Relaxed structures: Os3Y on amorphous SiO2

The learned potential PET-MAD made the oxide and the electrode by melting and quenching. DFT then relaxed the atoms toward forces of 0.1 eV/Å.

A periodic stack of oxide and electrode (O68Os48Si34Y16), relaxed in r2SCAN:
166
Lattice="10.5 0 0 0 10.5 0 0 0 26.2224" pbc="T T T"
O 3.408 7.471 0.028
Si 5.087 0.913 0.059
O 4.838 9.809 0.075
Si 1.804 7.241 0.236
O 3.64 1.57 0.262
O 1.338 5.679 0.336
O 6.091 7.528 0.302
O 8.484 8.755 0.34
O 7.966 3.22 0.365
Si 4.67 8.292 0.634
Si 2.505 2.539 0.824
Si 7.471 7.779 1.138
O 6.196 1.308 1.163
O 1.328 8.214 1.445
O 8.304 6.416 1.549
Si 7.507 2.184 1.557
O 1.462 1.705 1.724
O 3.223 3.631 1.789
O 8.726 1.175 1.944
O 4.458 8.309 2.241
O 7.028 8.315 2.6
O 7.024 3.037 2.854
Si 1.136 8.899 2.925
O 10.105 9.519 2.94
Si 8.487 6.13 3.126
Si 9.332 0.437 3.283
Si 1.536 1.285 3.284
O 2.046 10.227 3.292
Si 3.222 3.775 3.398
Si 5.592 8.541 3.389
O 9.559 4.941 3.618
O 2.424 5.124 3.765
O 5.671 10.068 3.818
O 0.042 1.365 3.897
O 7.11 5.83 3.933
O 1.632 7.726 3.948
O 2.507 2.399 4.035
O 4.722 3.852 3.983
O 9.274 7.217 4.13
Si 6.147 3.089 4.216
O 8.135 0.367 4.343
Si 2.138 6.397 4.749
O 5.296 7.697 4.688
Si 6.605 0.266 4.942
O 5.796 1.693 4.899
Si 9.839 5.906 4.954
O 6.993 3.771 5.41
Si 7.152 5.364 5.518
O 0.79 5.937 5.606
O 3.337 6.566 5.763
O 8.724 5.531 6.117
Si 4.821 7.246 6.243
O 5.994 6.001 6.39
O 6.641 10.224 6.415
Y 3.208 2.509 7.113
Y 9.698 3.91 8.157
Y 6.739 0.711 8.337
Os 1.371 2.205 9.078
Os 5.498 4.831 9.238
Y 4.569 7.852 9.241
Os 3.313 0.196 9.346
Os 2.9 4.462 9.411
Os 9.49 0.994 9.492
Os 4.596 2.399 9.515
Y 0.743 7.545 9.583
Os 7.215 3.175 9.867
Os 1.034 10.293 10.155
Os 0.857 4.843 10.672
Os 9.726 3.038 10.795
Os 5.271 0.174 10.855
Y 7.861 5.827 10.923
Os 8.989 9.419 10.99
Os 7.715 1.038 11.283
Os 4.625 5.148 11.389
Os 2.781 6.835 11.491
Os 3.032 9.26 11.521
Y 2.481 2.247 11.57
Os 5.612 2.533 11.989
Os 0.496 8.926 12.336
Os 7.969 3.447 12.547
Os 0.295 6.326 12.638
Os 6.915 9.632 12.78
Os 8.647 7.749 12.948
Os 0.11 3.749 13.178
Os 4.537 0.398 13.265
Y 4.927 7.541 13.271
Y 9.868 0.855 13.389
Os 6.049 4.784 13.431
Os 2.609 4.958 13.355
Os 2.209 10.303 13.831
Os 8.668 5.409 13.949
Os 4.219 3.056 14.037
Os 2.145 7.541 14.048
Os 1.852 2.344 14.335
Y 6.987 1.616 14.638
Os 7.222 7.878 14.99
Os 0.663 5.513 15.085
Y 10.214 8.421 15.325
Os 5.433 9.708 15.32
Os 4.08 5.283 15.529
Os 10.278 2.948 15.703
Os 3.879 1.265 15.785
Os 6.528 5.677 15.842
Os 2.974 9.186 15.898
Os 1.118 0.685 16.186
Os 8.953 4.906 16.434
Os 5.337 3.163 16.478
Os 2.468 6.851 16.529
Os 9.169 0.782 16.728
Os 7.715 9.4 16.849
Os 7.748 2.881 17.046
Y 2.257 3.576 17.137
Os 0.265 6.388 17.459
Os 8.368 7.145 17.473
Y 5.132 7.529 17.736
Y 6.032 0.705 18.041
Y 0.701 9.195 18.324
Y 7.086 5.01 18.861
O 5.519 6.44 19.905
Si 3.94 9.057 20.043
O 2.426 9.97 19.972
O 4.073 4.387 20.169
O 7.364 0.553 20.28
O 2.775 2.102 20.322
O 9.666 9.396 20.377
O 4.991 10.423 20.364
O 5.385 2.372 20.893
Si 2.37 0.711 21.03
Si 3.902 3.038 21.014
Si 4.796 5.59 21.037
Si 8.166 9.833 21.01
Si 6.001 0.923 21.158
O 0.842 0.751 21.557
O 3.701 8.548 21.643
O 7.105 8.746 21.6
Si 10.389 9.982 21.779
O 5.987 4.889 22.029
O 3.604 5.943 22.131
O 3.37 0.506 22.314
O 8.955 10.475 22.336
O 3.404 3.374 22.525
O 0.581 8.783 22.601
O 6.56 0.896 22.661
Si 3.737 9.52 22.936
Si 6.581 8.442 23.141
Si 3.323 4.818 23.293
O 6.077 6.962 23.386
O 5.254 9.348 23.524
Si 6.059 5.377 23.616
O 8.019 2.667 24.01
O 1.894 4.989 24.04
O 7.912 8.577 24.048
Si 7.047 1.378 24.13
O 2.584 9.387 24.094
Si 1.02 8.921 24.17
O 4.632 4.92 24.286
O 7.313 4.99 24.58
O 10.281 9.775 24.832
O 5.632 1.559 24.894
O 7.889 0.383 25.087
Si 8.346 3.828 25.114
O 9.903 4.368 25.093
O 1.047 7.598 25.062
Si 8.691 9.494 25.131
Si 1.015 4.588 25.372
O 1.653 3.186 25.853

A periodic stack of oxide and electrode (O68Os48Si34Y16), relaxed in r2SCAN:
166
Lattice="10.5 0 0 0 10.5 0 0 0 26.8567" pbc="T T T"
O 4.359 0.233 0.066
O 3.269 3.645 0.527
O 6.004 8.778 0.797
Si 7.374 7.951 0.92
O 0.195 7.626 1.069
O 8.547 9.015 1.214
Si 1.139 6.329 1.283
Si 4.965 9.903 1.293
O 0.289 5.007 1.71
O 2.332 1.444 1.913
Si 9.965 8.788 1.95
O 3.707 9.029 1.853
Si 3.109 2.898 1.982
O 0.251 10.202 1.951
O 7.26 6.831 2.116
O 5.71 0.472 2.26
O 2.184 6.847 2.422
Si 0.95 0.981 2.674
O 0.059 2.369 2.681
O 4.525 2.7 2.716
O 4.728 6.714 2.777
Si 3.463 7.735 2.794
Si 0.584 3.914 2.895
O 2.206 3.827 2.952
Si 6.194 7.125 3.295
O 9.647 8.22 3.442
Si 5.294 1.482 3.467
O 6.275 8.761 3.637
O 1.232 0.431 4.182
O 0.019 4.577 4.214
O 3.335 8.402 4.267
O 4.269 0.558 4.359
O 6.455 2.09 4.408
O 7.976 4.27 4.872
O 6.462 6.79 4.893
Si 9.509 8.045 5.045
Si 3.893 9.679 5.075
Si 6.55 8.415 5.237
Si 9.414 4.856 5.351
O 9.426 6.507 5.508
Si 7.003 3.135 5.599
O 8.1 8.812 5.62
O 0.267 8.845 5.669
Si 1.076 10.284 5.677
O 5.251 9.173 5.956
O 2.675 9.978 6.138
O 5.893 3.773 6.524
O 8.061 2.309 6.585
O 0.291 0.739 6.66
O 9.925 4.088 6.673
Y 8.604 0.168 7.671
Si 8.958 3.276 7.824
Y 4.193 9.669 8.223
Y 1.029 1.779 8.542
Y 6.166 4.043 8.704
Y 10.357 7.198 9.443
Y 2.911 4.894 9.567
Os 3.545 1.449 9.756
Os 8.67 1.844 9.82
Os 8.753 4.55 9.818
Os 5.332 7.245 9.879
Os 7.277 8.883 9.924
Os 6.222 1.263 10.096
Os 10.081 10.055 10.106
Os 2.936 7.757 10.441
Os 1.981 10.023 10.388
Os 0.38 3.702 10.556
Os 4.946 9.579 10.741
Os 7.583 6.392 10.806
Os 4.743 3.071 11.244
Os 5.262 5.388 11.603
Os 7.988 0.184 11.662
Os 9.115 8.239 11.717
Os 2.211 3.496 12.09
Os 3.124 0.877 12.306
Y 0.146 1.212 12.339
Os 2.741 6.047 12.281
Os 0.988 8.135 12.274
Y 7.599 3.359 12.494
Os 5.703 1.086 12.656
Y 10.243 5.543 12.686
Y 6.343 8.627 12.948
Os 3.52 8.755 12.877
Os 7.15 6.067 13.428
Os 4.448 3.337 13.783
Os 4.573 6.138 13.999
Os 8.088 0.696 14.164
Os 1.631 9.971 14.17
Os 2.188 2.015 14.44
Os 1.902 7.193 14.456
Os 4.151 0.253 14.614
Os 2.377 4.605 14.641
Os 0.023 3.46 14.726
Y 9.447 8.548 14.751
Os 6.115 1.924 15.023
Os 8.68 5.3 15.292
Os 10.348 0.923 15.445
Os 6.098 4.431 15.382
Os 4.384 8.331 15.355
Os 6.547 9.657 15.61
Os 8.338 2.903 15.776
Os 6.633 7.121 15.87
Os 0.487 5.96 15.968
Os 3.938 2.675 16.295
Os 2.203 0.507 16.573
Os 2.358 8.562 16.558
Y 3.939 5.738 16.877
Os 8.15 0.723 17.128
Y 1.065 3.239 17.206
Os 9.102 7.018 17.157
Os 6.337 2.504 17.462
Os 7.671 8.917 17.599
Y 4.905 0.071 17.859
Y 7.399 5.077 18.031
Y 0.048 9.777 18.088
O 0.726 3.083 19.525
O 5.364 0.623 20.412
O 3.006 2.024 20.42
O 6.699 5.421 20.471
Si 1.42 1.956 20.582
O 0.843 0.422 20.655
O 0.612 8.233 20.718
Si 0.233 4.034 20.82
O 9.12 4.125 20.79
Si 4.487 1.937 21.004
O 5.254 3.334 21.117
O 0.828 5.524 21.084
Si 8.122 5.282 21.341
O 8.971 6.64 21.397
Si 0.081 6.902 21.522
Si 0.785 9.602 21.63
Si 5.859 4.672 21.747
O 0.895 2.92 21.828
Si 5.452 0.011 21.967
O 4.728 9.081 22.176
O 4.449 1.228 22.492
O 2.126 9.466 22.52
O 9.912 9.604 22.517
O 7.276 4.659 22.613
O 4.716 5.384 22.612
O 6.854 0.118 22.766
O 0.276 7.272 23.123
Si 3.475 8.897 23.221
O 3.363 7.339 23.637
Si 9.793 8.456 23.702
O 8.366 7.725 23.907
O 0.568 1.332 23.959
Si 4.419 6.164 24.019
Si 6.978 0.261 24.399
O 5.83 6.835 24.479
O 3.825 9.725 24.551
O 8.457 0.819 24.803
O 5.709 1.136 24.922
Si 7.1 7.73 24.928
Si 10.054 0.514 25.002
O 6.719 9.296 25.033
O 10.211 9.368 24.996
O 3.777 5.142 25.118
O 2.991 1.58 25.2
Si 1.435 2.008 25.217
Si 4.232 0.563 25.367
O 1.536 3.624 25.414
Si 2.65 4.57 26.175
O 0.362 1.242 26.265
O 7.599 7.194 26.369
O 1.942 5.901 26.79

A periodic stack of oxide and electrode (O68Os48Si34Y16), relaxed in r2SCAN:
166
Lattice="10.5 0 0 0 10.5 0 0 0 27.1154" pbc="T T T"
Si 3.291 5.753 0.045
Si 1.934 9.982 0.226
O 0.898 2.492 0.268
O 1.733 5.955 0.496
Si 0.649 7.176 0.485
O 1.47 8.534 0.713
O 4.123 4.942 1.202
O 6.595 8.705 1.322
Si 4.195 3.311 1.399
O 1.983 0.477 1.505
O 9.999 7.178 1.618
Si 1.492 2.021 1.72
O 2.793 2.893 2.091
O 5.444 2.691 2.207
O 7.239 0.707 2.342
Si 7.061 9.585 2.612
O 0.358 2.226 2.865
O 8.542 8.983 3.05
Si 6.561 1.975 3.141
Si 9.679 7.798 3.083
O 7.493 3.22 3.649
O 5.772 9.467 3.629
O 0.644 8.115 3.779
O 9.064 6.588 3.944
O 0.243 4.503 4.283
O 3.571 0.768 4.403
Si 0.251 2.867 4.367
O 6.063 1.288 4.546
Si 5.014 0.022 4.659
O 4.101 3.279 4.69
O 5.241 5.697 4.781
Si 9.852 5.665 5.006
O 2.727 6.475 4.958
O 1.56 2.365 5.137
Si 1.493 7.572 5.083
O 9.348 2.476 5.177
Si 8.022 3.481 5.187
Si 3.149 2.074 5.339
Si 5.141 4.198 5.479
O 8.629 4.888 5.718
O 2.236 8.835 5.728
Si 4.089 6.282 5.83
O 0.338 6.657 5.888
O 6.551 3.537 6.013
O 4.786 9.771 6.053
O 4.343 4.89 6.789
O 3.445 2.056 6.894
O 4.259 7.486 6.883
Si 3.469 9.096 6.873
Y 5.892 4.202 8.68
Y 8.13 0.695 8.754
Y 2.673 1.945 8.939
Os 2.471 9.6 8.918
Y 0.77 7.201 9.135
Y 4.39 7.476 9.39
Os 8.45 3.579 9.639
Os 8.456 6.134 9.961
Os 0.216 10.121 10.023
Os 8.694 8.688 10.072
Os 4.583 10.355 10.211
Os 5.881 1.923 10.435
Os 10.364 2.154 10.527
Os 0.047 4.73 10.628
Os 2.526 5.475 10.751
Os 4.255 3.67 11.113
Os 6.971 4.566 11.438
Os 2.376 9.472 11.407
Os 7.119 9.981 11.475
Os 8.036 1.887 11.561
Os 7.086 7.246 11.776
Os 1.842 3.193 11.859
Os 3.48 1.217 12.009
Os 4.961 6.031 11.993
Os 4.943 8.685 12.057
Os 0.952 0.799 12.357
Os 2.65 7.346 12.422
Os 9.099 5.832 12.467
Y 10.034 8.56 12.635
Os 1.009 5.514 12.977
Os 8.279 0.527 13.625
Y 5.601 2.49 13.575
Y 9.563 3.305 13.552
Os 3.465 4.713 13.583
Os 6.754 8.854 13.833
Os 2.021 2.328 14.264
Os 4.485 7.28 14.286
Y 3.225 10.087 14.361
Y 6.924 5.643 14.633
Os 0.023 0.464 14.682
Os 9.995 6.363 14.938
Os 1.986 7.042 14.948
Os 6.571 0.309 15.53
Os 1.541 4.564 15.5
Os 8.367 8.272 15.561
Os 0.376 8.798 15.672
Os 4.201 4.465 15.928
Os 8.082 2.66 16.014
Os 0.125 2.468 16.142
Os 5.65 8.514 16.202
Os 5.683 2.516 16.423
Os 3.162 2.231 16.493
Os 9.319 4.782 16.646
Os 3.011 8.575 16.822
Os 4.443 0.123 17.016
Os 2.902 6.199 17.246
Os 5.435 6.271 17.193
Y 8.612 0.112 17.289
Os 7.844 6.716 17.29
Y 1.451 0.269 17.726
Y 0.244 7.185 18.009
Y 1.544 3.867 18.313
Y 6.921 4.046 18.452
Y 4.681 8.261 19.036
Si 9.883 1.21 19.937
O 0.249 2.761 20.193
O 7.029 3.056 20.335
O 0.626 0.082 20.444
O 0.791 7.837 20.68
O 1.284 5.085 20.91
O 6.237 0.592 21.108
O 8.825 1.297 21.211
Si 7.291 1.876 21.332
Si 0.542 3.685 21.487
Si 0.628 9.327 21.466
Si 1.363 6.581 21.609
O 4.548 9.101 21.933
O 2.871 7.031 22.072
O 9.721 9.286 22.23
Si 5.763 10.155 22.337
O 9.807 4.217 22.413
O 1.55 2.881 22.478
O 1.92 9.394 22.474
Si 3.246 8.485 22.757
O 7.064 9.288 22.777
O 7.089 2.295 22.912
O 0.378 6.538 22.903
Si 8.581 9.351 23.36
O 5.196 0.619 23.524
Si 10.232 5.228 23.639
Si 6.069 1.897 24.09
Si 1.439 3.009 24.096
O 8.762 0.176 24.262
O 8.745 8.075 24.301
O 3.599 8.352 24.326
O 0.974 4.534 24.422
O 5.226 3.196 24.548
O 9.024 5.576 24.642
O 0.312 2.063 24.722
O 2.793 2.574 24.814
O 6.763 1.367 25.453
Si 8.942 6.994 25.454
Si 3.985 3.35 25.566
Si 8.137 0.585 25.705
O 3.511 4.877 25.804
Si 4.102 8.526 25.876
O 5.694 8.771 25.905
O 10.376 7.166 26.18
O 0.837 0.082 26.315
Si 0.193 1.568 26.251
O 9.115 1.544 26.543
O 7.707 7.139 26.503
O 8.005 9.743 26.578
O 3.343 9.784 26.559
O 3.862 7.21 26.781
Si 6.969 8.551 26.876
O 4.274 2.68 27.009

A periodic stack of oxide and electrode (O68Os48Si34Y16), relaxed in r2SCAN:
166
Lattice="10.5 0 0 0 10.5 0 0 0 25.6253" pbc="T T T"
Si 7.452 4.496 0.21
O 6.153 5.466 0.247
O 3.483 9.271 0.251
O 0.164 3.271 0.538
Si 4.65 5.912 0.699
O 8.781 5.211 0.795
O 2.655 2.587 1.069
O 7.218 3.21 1.167
Si 10.154 4.572 1.343
O 0.789 5.721 1.258
O 8.904 9.902 1.252
O 4.079 4.736 1.646
O 4.531 7.261 1.617
Si 3.473 8.493 1.696
O 1.97 7.959 1.931
Si 3.696 3.25 2.095
O 5.017 2.328 2.157
Si 0.802 6.951 2.311
O 9.833 7.657 2.304
Si 6.512 2.799 2.554
Si 9.306 9.155 2.622
O 9.981 4.224 2.937
O 3.776 9.477 2.937
O 7.385 1.65 3.306
O 0.048 9.757 3.47
O 3.011 3.369 3.568
O 6.375 4.042 3.623
O 7.98 9.307 3.561
O 1.157 1.511 3.848
O 1.009 6.239 3.774
O 7.19 6.846 3.814
Si 0.055 5.01 4.237
Si 4.253 9.848 4.439
O 4.715 0.909 4.467
Si 7.041 8.361 4.455
Si 0.302 0.359 4.618
Si 1.974 2.69 4.569
O 5.558 8.884 4.714
Si 7.937 1.579 4.846
O 9.361 0.943 5.013
O 0.926 3.899 5.093
O 9.342 5.635 5.101
Si 6.614 3.91 5.237
Si 7.902 6.327 5.204
O 8.017 3.108 5.388
O 3.175 9.784 5.641
O 6.877 0.831 5.823
Si 5.35 1.424 5.88
O 5.405 3.054 5.877
O 6.835 5.348 5.944
O 7.82 7.844 5.873
O 2.513 2.079 5.97
O 0.91 10.468 6.06
Si 2.628 0.499 6.797
O 4.519 0.789 7.093
Y 0.93 3.344 7.516
Y 10.339 9.663 8.068
Y 3.517 5.703 8.49
Y 7.876 6.594 8.962
Os 0.344 6.347 9.053
Y 5.265 0.272 9.205
Os 1.989 0.967 9.163
Os 10.17 1.717 9.461
Os 9.407 4.158 9.54
Os 7.652 2.204 9.741
Os 5.688 4.175 9.825
Os 3.612 2.806 9.877
Os 1.644 4.258 9.977
Os 8.34 10.206 10.13
Os 2.062 9.232 10.341
Os 5.126 6.543 10.641
Os 10.235 8.24 10.629
Os 2.307 6.678 10.913
Os 6.555 8.646 10.932
Os 10.164 5.804 11.406
Os 0.095 0.147 11.467
Os 7.847 4.015 11.506
Os 3.357 0.706 11.646
Os 5.594 2.305 11.565
Os 4.077 8.677 11.694
Os 7.702 6.583 11.789
Os 8.088 1.373 12.202
Y 0.019 3.118 12.382
Os 8.661 9.216 12.54
Os 5.791 10.491 12.459
Y 3.167 3.656 12.63
Os 5.753 4.928 12.573
Os 3.795 6.538 13.044
Y 1.458 8.726 13.326
Os 1.28 5.832 13.385
Os 2.043 1.119 13.611
Os 9.476 6.906 13.715
Os 9.99 0.611 13.924
Y 6.333 7.713 13.936
Os 6.232 2.69 14.049
Os 7.675 4.913 14.252
Os 7.25 0.328 14.565
Os 8.703 2.666 14.635
Os 4.797 4.683 14.967
Y 4.245 10.027 15.044
Os 10.114 4.747 15.198
Os 9.417 9.057 15.178
Os 3.419 2.418 15.314
Os 3.243 6.906 15.43
Os 2.173 4.516 15.494
Os 0.712 2.385 15.551
Os 0.706 7.035 15.696
Os 8.222 6.846 16.007
Os 1.084 10.286 16.006
Os 5.632 1.845 16.447
Os 7.205 9.107 16.448
Os 5.418 7.38 16.568
Y 6.915 4.487 16.968
Os 2.593 8.738 16.995
Y 8.756 1.122 17.085
Y 2.47 1.474 17.894
Y 3.401 5.199 17.949
Y 10.203 8.378 17.96
Y 5.072 9.45 18.462
O 5.497 5.114 18.688
Si 5.466 1.81 18.8
O 2.361 3.499 19.135
O 7.85 4.098 19.374
Si 6.284 4.468 19.918
O 0.962 1.446 19.959
O 8.976 1.646 20.022
O 5.666 2.983 20.139
O 10.376 3.862 20.118
O 10.376 9.556 20.059
Si 1.301 3.046 20.245
Si 8.89 3.256 20.323
O 8.438 7.613 20.614
Si 10.106 0.644 20.815
O 6.475 5.695 21.023
Si 9.447 8.763 21.22
Si 7.468 6.798 21.689
O 8.877 10.175 21.721
O 1.833 3.314 21.755
O 8.381 3.483 21.845
O 0.242 1.161 22.274
O 10.347 7.928 22.285
O 6.785 8.057 22.478
O 2.32 5.653 22.691
O 8.374 5.994 22.75
Si 1.487 4.283 22.982
Si 8.774 4.458 23.074
O 10.385 4.43 23.241
O 3.268 8.011 23.435
O 5.023 9.919 23.534
Si 0.45 0.611 23.773
Si 0.285 8.22 23.821
Si 6.349 8.941 23.764
O 1.085 9.624 23.765
Si 2.629 6.62 23.946
O 7.88 4.008 24.348
O 2.094 3.866 24.425
O 1.158 7.048 24.488
Si 4.167 8.871 24.463
O 9.581 0.591 24.636
O 7.385 9.8 24.611
O 1.474 1.457 24.664
O 5.523 7.966 24.794
O 9.517 8.413 24.799
O 3.611 6.038 25.082
Si 8.844 9.813 25.265
Si 1.586 2.799 25.519

A periodic stack of oxide and electrode (O68Os48Si34Y16), relaxed in r2SCAN:
166
Lattice="10.5 0 0 0 10.5 0 0 0 27.058" pbc="T T T"
Si 0.983 10.388 0.074
Si 1.021 5.467 0.361
O 1.621 1.257 0.742
O 7.612 9.615 0.733
Si 0.659 2.58 0.887
O 5.212 7.517 0.961
O 1.115 9.19 1.146
O 1.134 4.08 1.219
Si 5.959 4.564 1.411
O 0.582 6.601 1.43
O 4.499 5.205 1.719
O 7.287 5.554 1.672
O 10.026 2.224 2.017
Si 4.318 6.788 2.082
Si 1.308 7.88 2.082
O 2.853 7.423 2.192
Si 7.785 9.849 2.319
O 7.094 0.777 2.746
O 6.408 3.679 2.746
O 9.353 9.901 2.703
Si 7.587 4.809 3.13
O 7.172 8.541 3.077
Si 9.8 2.722 3.549
O 8.988 4.117 3.477
O 5.018 7.045 3.501
O 0.666 8.242 3.533
Si 10.401 9.627 3.905
O 1.048 0.283 4.013
Si 6.506 7.393 3.977
O 4.881 1.318 4.064
Si 6.513 1.343 4.173
O 0.774 2.889 4.238
O 7.353 6.016 4.197
O 9.035 1.631 4.518
Si 1.255 1.546 5.023
O 6.81 2.694 5.093
O 6.896 0.067 5.173
O 9.603 9.71 5.337
Si 4.221 1.031 5.524
O 6.3 7.975 5.481
O 2.734 1.583 5.564
O 4.419 9.926 5.807
Si 9.292 0.724 5.927
Si 5.989 9.513 6.011
O 0.29 1.367 6.337
Si 6.094 3.084 6.575
O 5.043 1.79 6.681
O 8.514 0.955 7.295
O 6.447 9.314 7.503
Y 6.752 6.974 7.661
Y 9.756 2.539 8.544
Os 6.4 4.273 8.467
Os 8.576 5.244 9.027
Y 7.197 10.477 9.188
Os 10.483 6.68 9.377
Y 1.906 9.22 9.545
Os 4.525 5.833 9.83
Os 5.865 7.856 10.245
Os 2.066 5.78 10.299
Os 8.361 7.629 10.344
Os 7.226 2.952 10.444
Os 2.061 3.407 10.704
Os 4.652 3.523 10.75
Os 0.748 1.179 10.865
Os 6.904 5.325 10.992
Os 4.635 9.757 11.005
Os 9.799 9.429 11.079
Os 8.79 1.326 11.223
Os 3.383 1.353 11.361
Y 9.906 4.382 11.593
Os 3.206 7.693 11.65
Os 5.898 1.331 11.87
Os 0.598 7.264 11.913
Os 1.596 9.725 12.347
Os 5.353 6.633 12.462
Os 8.306 6.679 12.697
Y 7.214 9.287 12.698
Os 5.76 4.073 13.029
Os 1.56 2.298 13.075
Y 2.868 5.057 13.165
Os 7.789 2.497 13.266
Os 9.853 0.936 13.436
Os 4.14 2.185 13.714
Os 9.958 8.86 13.675
Y 4.177 9.454 13.844
Os 10.327 6.086 14.169
Os 1.866 7.695 14.32
Os 0.087 3.697 14.525
Os 7.914 4.734 14.485
Os 6.547 0.902 14.594
Os 5.941 6.489 14.787
Os 8.219 7.423 15.206
Y 1.193 0.298 15.353
Os 2.5 3.039 15.5
Os 8.575 10.127 15.504
Os 8.891 2.234 15.696
Os 1.836 5.483 15.87
Os 3.786 7.098 15.89
Os 4.373 0.843 15.969
Y 5.59 3.688 15.991
Os 6.175 8.894 15.957
Os 0.099 7.747 16.234
Os 3.128 9.358 16.79
Os 0.383 3.063 17.023
Os 6.799 0.781 17.146
Y 9.038 5.141 17.248
Os 0.786 9.457 17.743
Os 9.608 0.888 17.797
Y 8.406 8.757 18.037
Y 2.816 1.781 18.114
Y 1.959 6.801 18.284
Y 5.108 9.396 18.521
Y 7.553 2.072 19.338
Si 0.109 2.467 19.289
O 7.974 4.485 19.337
O 1.627 5.916 20.14
O 1.602 2.053 20.167
O 9.748 3.169 20.635
Si 8.563 4.289 20.828
O 2.729 0.009 21.57
Si 1.721 1.326 21.614
O 8.982 5.622 21.616
Si 2.147 6.208 21.588
O 7.351 3.502 21.733
O 2.835 7.738 21.706
O 9.802 8.121 21.655
O 0.25 0.595 21.808
O 3.219 5.031 21.972
Si 10.2 9.609 22.29
Si 9.875 6.674 22.464
Si 2.539 9.148 22.466
O 2.323 2.492 22.645
O 0.897 6.159 22.63
O 4.871 3.143 22.783
O 8.753 9.973 22.905
Si 6.474 2.96 23.018
Si 3.358 3.758 22.964
O 1.03 9.135 23.112
O 6.902 1.383 23.23
O 3.45 9.347 23.784
Si 8.116 0.543 23.913
O 9.28 6.713 23.976
O 9.31 1.557 24.385
O 6.795 3.72 24.398
O 3.108 4.5 24.428
O 2.383 7.243 24.867
Si 2.804 8.811 25.173
Si 3.142 5.855 25.343
O 7.715 10.236 25.257
O 4.68 6.312 25.63
Si 9.197 6.418 25.569
O 1.686 9.824 25.779
Si 7.277 3.907 25.923
O 8.03 5.338 25.914
O 6.527 8.097 25.853
Si 9.446 1.774 25.981
O 0.014 5.684 26.17
O 9.005 7.909 26.237
O 3.998 8.814 26.246
Si 7.784 8.994 26.31
O 8.091 2.573 26.417
O 0.113 2.788 26.417
Si 5.115 7.666 26.425
O 9.948 0.361 26.706
O 2.504 5.57 26.798
O 6.032 3.962 26.983
